Relaxed crystal structures

LaZr2F11 (Ibam), relaxed in PBE0:
{"group": "Ibam", "cell": {"a": 7.802, "b": 10.127, "c": 11.177}, "sites": [["La", "4a", 0, 0, 0.25], ["Zr", "8j", 0.1322, 0.3193, 0], ["F", "4d", 0.5, 0, 0], ["F", "8j", 0.1301, 0.7198, 0], ["F", "16k", 0.1023, 0.1865, 0.1343], ["F", "16k", 0.2373, 0.0778, 0.3728]]}

CaZrF6 (Fm-3m), relaxed in PBE0:
{"group": "Fm-3m", "cell": {"a": 8.545}, "sites": [["Zr", "4a", 0, 0, 0], ["Ca", "4b", 0.5, 0.5, 0.5], ["F", "24e", 0.2352, 0, 0]]}

CdZrF6 (Fm-3m), relaxed in PBE0:
{"group": "Fm-3m", "cell": {"a": 8.479}, "sites": [["Zr", "4a", 0, 0, 0], ["Cd", "4b", 0.5, 0.5, 0.5], ["F", "24e", 0.2368, 0, 0]]}

RbCdZrF7 (Cmcm), relaxed in PBE0:
{"group": "Cmcm", "cell": {"a": 6.852, "b": 11.195, "c": 8.548}, "sites": [["Rb", "4a", 0, 0, 0], ["Zr", "4c", 0, 0.307, 0.25], ["Cd", "4c", 0, 0.6909, 0.25], ["F", "4c", 0, 0.4891, 0.25], ["F", "8g", 0.2939, 0.3572, 0.25], ["F", "8g", 0.1766, 0.153, 0.25], ["F", "8f", 0, 0.2974, 0.0143]]}

LaZrF7 (Cmcm), relaxed in PBE0:
{"group": "Cmcm", "cell": {"a": 7.151, "b": 11.242, "c": 8.875}, "sites": [["Zr", "4c", 0, 0.3018, 0.25], ["La", "4c", 0, 0.6957, 0.25], ["F", "4c", 0, 0.4866, 0.25], ["F", "8g", 0.2798, 0.355, 0.25], ["F", "8g", 0.1724, 0.154, 0.25], ["F", "8f", 0, 0.303, 0.0203]]}

La6MgZr6F44 (F-43m), relaxed in PBE0:
{"group": "F-43m", "cell": {"a": 16.543}, "sites": [["La", "24f", 0.1779, 0, 0], ["Mg", "4c", 0.25, 0.25, 0.25], ["Zr", "24g", 0.0036, 0.25, 0.25], ["F", "16e", 0.08, 0.08, 0.08], ["F", "16e", 0.9189, 0.9189, 0.9189], ["F", "24g", 0.1278, 0.25, 0.25], ["F", "24g", 0.8898, 0.25, 0.25], ["F", "96i", 0.0056, 0.1267, 0.2465]]}

Bi6MgZr6F44 (F-43m), relaxed in PBE0:
{"group": "F-43m", "cell": {"a": 16.248}, "sites": [["Bi", "24f", 0.1767, 0, 0], ["Mg", "4c", 0.25, 0.25, 0.25], ["Zr", "24g", 0.0004, 0.25, 0.25], ["F", "16e", 0.0809, 0.0809, 0.0809], ["F", "16e", 0.9185, 0.9185, 0.9185], ["F", "24g", 0.1264, 0.25, 0.25], ["F", "24g", 0.8849, 0.25, 0.25], ["F", "96i", 0.0034, 0.1242, 0.2463]]}

CaBi6Zr6F44 (F-43m), relaxed in PBE0:
{"group": "F-43m", "cell": {"a": 16.34}, "sites": [["Bi", "24f", 0.1764, 0, 0], ["Ca", "4c", 0.25, 0.25, 0.25], ["Zr", "24g", 0.9914, 0.25, 0.25], ["F", "16e", 0.081, 0.081, 0.081], ["F", "16e", 0.9198, 0.9198, 0.9198], ["F", "24g", 0.1147, 0.25, 0.25], ["F", "24g", 0.8766, 0.25, 0.25], ["F", "96i", 0.9987, 0.1246, 0.2453]]}

Ca4Zr3Nb2F30 (C2/m), relaxed in PBE0:
{"group": "C2/m", "cell": {"a": 20.073, "b": 6.011, "c": 14.862, "beta": 120.32}, "sites": [["Ca", "4i", 0.2038, 0, 0.7977], ["Ca", "4i", 0.3944, 0, 0.5914], ["Zr", "2c", 0, 0, 0.5], ["Zr", "4i", 0.1911, 0, 0.2905], ["Nb", "4i", 0.6016, 0, 0.8948], ["F", "4i", 0.0948, 0, 0.6431], ["F", "8j", 0.0469, 0.2361, 0.4538], ["F", "4i", 0.1003, 0, 0.1565], ["F", "4i", 0.2911, 0, 0.4345], ["F", "8j", 0.2423, 0.237, 0.2478], ["F", "8j", 0.1502, 0.2377, 0.3461], ["F", "4i", 0.6963, 0, 0.028], ["F", "4i", 0.5147, 0, 0.7567], ["F", "8j", 0.0623, 0.2747, 0.9366], ["F", "8j", 0.1502, 0.2791, 0.8498]]}

Ca4Zr3Ta2F30 (C2/m), relaxed in PBE0:
{"group": "C2/m", "cell": {"a": 20.082, "b": 6.016, "c": 14.875, "beta": 120.32}, "sites": [["Ca", "4i", 0.204, 0, 0.7972], ["Ca", "4i", 0.3945, 0, 0.5913], ["Zr", "2c", 0, 0, 0.5], ["Zr", "4i", 0.1911, 0, 0.2909], ["Ta", "4i", 0.6019, 0, 0.8947], ["F", "4i", 0.0948, 0, 0.643], ["F", "8j", 0.0469, 0.2359, 0.4538], ["F", "4i", 0.1004, 0, 0.1571], ["F", "4i", 0.2913, 0, 0.4346], ["F", "8j", 0.2423, 0.2369, 0.2482], ["F", "8j", 0.1503, 0.2376, 0.3466], ["F", "4i", 0.6967, 0, 0.0281], ["F", "4i", 0.5148, 0, 0.7561], ["F", "8j", 0.0622, 0.2735, 0.9366], ["F", "8j", 0.1506, 0.2789, 0.8495]]}

Ca4Zr3Sb2F30 (C2/m), relaxed in PBE0:
{"group": "C2/m", "cell": {"a": 20.092, "b": 6.031, "c": 14.909, "beta": 120.86}, "sites": [["Ca", "4i", 0.2071, 0, 0.7964], ["Ca", "4i", 0.3953, 0, 0.5913], ["Zr", "2c", 0, 0, 0.5], ["Zr", "4i", 0.1889, 0, 0.2905], ["Sb", "4i", 0.6057, 0, 0.8915], ["F", "4i", 0.0955, 0, 0.6442], ["F", "8j", 0.0473, 0.2354, 0.455], ["F", "4i", 0.098, 0, 0.1561], ["F", "4i", 0.2906, 0, 0.4345], ["F", "8j", 0.2404, 0.2366, 0.2483], ["F", "8j", 0.149, 0.2374, 0.3466], ["F", "4i", 0.7003, 0, 0.0249], ["F", "4i", 0.5184, 0, 0.7529], ["F", "8j", 0.0657, 0.2732, 0.9329], ["F", "8j", 0.1529, 0.284, 0.8474]]}

CaLa6Zr6F44 (R3), relaxed in PBE0:
{"group": "R3", "cell": {"a": 11.673, "c": 28.754}, "sites": [["Ca", "3a", 0, 0, 0], ["La", "9b", 0.0955, 0.5466, 0.9755], ["La", "9b", 0.2134, 0.4289, 0.8571], ["Zr", "9b", 0.0097, 0.5029, 0.2475], ["Zr", "9b", 0.1664, 0.8226, 0.0855], ["F", "3a", 0, 0, 0.169], ["F", "3a", 0, 0, 0.3293], ["F", "9b", -0.0012, 0.2304, 0.3786], ["F", "9b", 0.007, 0.2442, 0.8794], ["F", "9b", 0.0087, 0.2698, 0.628], ["F", "9b", 0.0418, 0.174, 0.5455], ["F", "9b", 0.0196, 0.2684, 0.1296], ["F", "9b", 0.0718, 0.6765, 0.5398], ["F", "9b", 0.0783, 0.1805, 0.0452], ["F", "9b", 0.0799, 0.6771, 0.0358], ["F", "9b", 0.106, 0.2135, 0.2231], ["F", "9b", 0.1019, 0.6725, 0.7888], ["F", "9b", 0.096, 0.6735, 0.2852], ["F", "9b", 0.175, 0.1391, 0.4544], ["F", "9b", 0.18, 0.1048, 0.9546], ["F", "9b", 0.2238, 0.7735, 0.943]]}

SrLa6Zr6F44 (R3), relaxed in PBE0:
{"group": "R3", "cell": {"a": 11.648, "c": 28.797}, "sites": [["Sr", "3a", 0, 0, 0], ["La", "9b", 0.095, 0.5464, 0.9755], ["La", "9b", 0.2131, 0.4284, 0.8569], ["Zr", "9b", 0.0174, 0.5066, 0.2457], ["Zr", "9b", 0.1696, 0.8181, 0.0872], ["F", "3a", 0, 0, 0.1683], ["F", "3a", 0, 0, 0.3283], ["F", "9b", 0.0022, 0.2238, 0.3804], ["F", "9b", 0.0058, 0.2434, 0.8794], ["F", "9b", 0.0105, 0.272, 0.628], ["F", "9b", 0.0271, 0.1674, 0.5453], ["F", "9b", 0.0257, 0.2776, 0.1321], ["F", "9b", 0.0667, 0.6815, 0.5374], ["F", "9b", 0.073, 0.1897, 0.0478], ["F", "9b", 0.0799, 0.6782, 0.0356], ["F", "9b", 0.1048, 0.2114, 0.2234], ["F", "9b", 0.1017, 0.6718, 0.7885], ["F", "9b", 0.1055, 0.6775, 0.2834], ["F", "9b", 0.1688, 0.1473, 0.4549], ["F", "9b", 0.1887, 0.1191, 0.9518], ["F", "9b", 0.2223, 0.774, 0.943]]}

SrZrF6 (Cmme), relaxed in PBE0:
{"group": "Cmme", "cell": {"a": 7.574, "b": 10.933, "c": 5.359}, "sites": [["Zr", "4a", 0.25, 0, 0], ["Sr", "4g", 0, 0.25, 0.4568], ["F", "8m", 0, 0.077, 0.1521], ["F", "16o", 0.1892, 0.1273, 0.7396]]}

SrZrF6 (Cmme), relaxed in r2SCAN:
{"group": "Cmme", "cell": {"a": 7.55, "b": 10.931, "c": 5.341}, "sites": [["Zr", "4a", 0.25, 0, 0], ["Sr", "4g", 0, 0.25, 0.4533], ["F", "8m", 0, 0.0769, 0.153], ["F", "16o", 0.1889, 0.1279, 0.7382]]}

Ca8Zr7TiF48 (Fm-3m), relaxed in PBE0:
{"group": "Fm-3m", "cell": {"a": 17.025}, "sites": [["Ti", "4a", 0, 0, 0], ["Zr", "4b", 0.5, 0.5, 0.5], ["Zr", "24d", 0, 0.25, 0.25], ["Ca", "24e", 0.2467, 0, 0], ["Ca", "8c", 0.25, 0.25, 0.25], ["F", "24e", 0.1101, 0, 0], ["F", "24e", 0.3816, 0, 0], ["F", "48g", 0.1178, 0.25, 0.25], ["F", "96j", 0, 0.1321, 0.2494]]}

Ca6Zr5TiF36 (P-3m1), relaxed in PBE0:
{"group": "P-3m1", "cell": {"a": 6.008, "c": 29.433}, "sites": [["Ti", "1a", 0, 0, 0], ["Ca", "2d", "1/3", "2/3", 0.0777], ["Zr", "2d", "2/3", "1/3", 0.162], ["Ca", "2c", 0, 0, 0.2465], ["Zr", "2d", "1/3", "2/3", 0.331], ["Ca", "2d", "2/3", "1/3", 0.4155], ["Zr", "1b", 0, 0, 0.5], ["F", "6i", 0.1475, 0.8525, 0.0362], ["F", "6i", 0.509, 0.491, 0.1225], ["F", "6i", 0.8238, 0.1762, 0.2016], ["F", "6i", 0.1761, 0.8239, 0.2914], ["F", "6i", 0.4906, 0.5094, 0.3705], ["F", "6i", 0.8427, 0.1573, 0.4604]]}

Ca6Zr5TiF36 (C2/m), relaxed in PBE0:
{"group": "C2/m", "cell": {"a": 10.409, "b": 18.025, "c": 10.409, "beta": 109.48}, "sites": [["Ti", "2a", 0, 0, 0], ["Zr", "4g", 0, 0.3343, 0], ["Zr", "2d", 0, 0.5, 0.5], ["Zr", "4h", 0, 0.1698, 0.5], ["Ca", "4i", 0.7563, 0, 0.2495], ["Ca", "8j", 0.2451, 0.1637, 0.2453], ["F", "4i", 0.8908, 0, 0.111], ["F", "8j", 0.1103, 0.0734, 0.1098], ["F", "8j", 0.8814, 0.3349, 0.1174], ["F", "8j", 0.1198, 0.4125, 0.1179], ["F", "8j", 0.1168, 0.2546, 0.1169], ["F", "4i", 0.3808, 0, 0.6179], ["F", "8j", 0.1189, 0.4218, 0.6189], ["F", "8j", 0.883, 0.1679, 0.619], ["F", "8j", 0.1193, 0.2479, 0.6188], ["F", "8j", 0.1166, 0.0901, 0.6181]]}

Ca6Zr5TiF36 (C2/m), relaxed in PBE0:
{"group": "C2/m", "cell": {"a": 31.218, "b": 6.009, "c": 10.406, "beta": 109.47}, "sites": [["Ti", "2a", 0, 0, 0], ["Zr", "4i", 0.1637, 0, 0.4957], ["Zr", "4i", 0.3326, 0, 0.9981], ["Zr", "2d", 0.5, 0, 0.5], ["Ca", "4i", 0.0822, 0, 0.7554], ["Ca", "4i", 0.251, 0, 0.2555], ["Ca", "4i", 0.4199, 0, 0.7599], ["F", "4i", 0.0366, 0, 0.8898], ["F", "8j", 0.0365, 0.2213, 0.1093], ["F", "4i", 0.2041, 0, 0.3804], ["F", "4i", 0.1252, 0, 0.6167], ["F", "8j", 0.2035, 0.2365, 0.6131], ["F", "8j", 0.1244, 0.2356, 0.3764], ["F", "4i", 0.3731, 0, 0.8829], ["F", "4i", 0.294, 0, 0.1182], ["F", "8j", 0.3724, 0.2367, 0.1152], ["F", "8j", 0.2933, 0.235, 0.8791], ["F", "4i", 0.4612, 0, 0.6198], ["F", "8j", 0.4609, 0.2358, 0.3809]]}
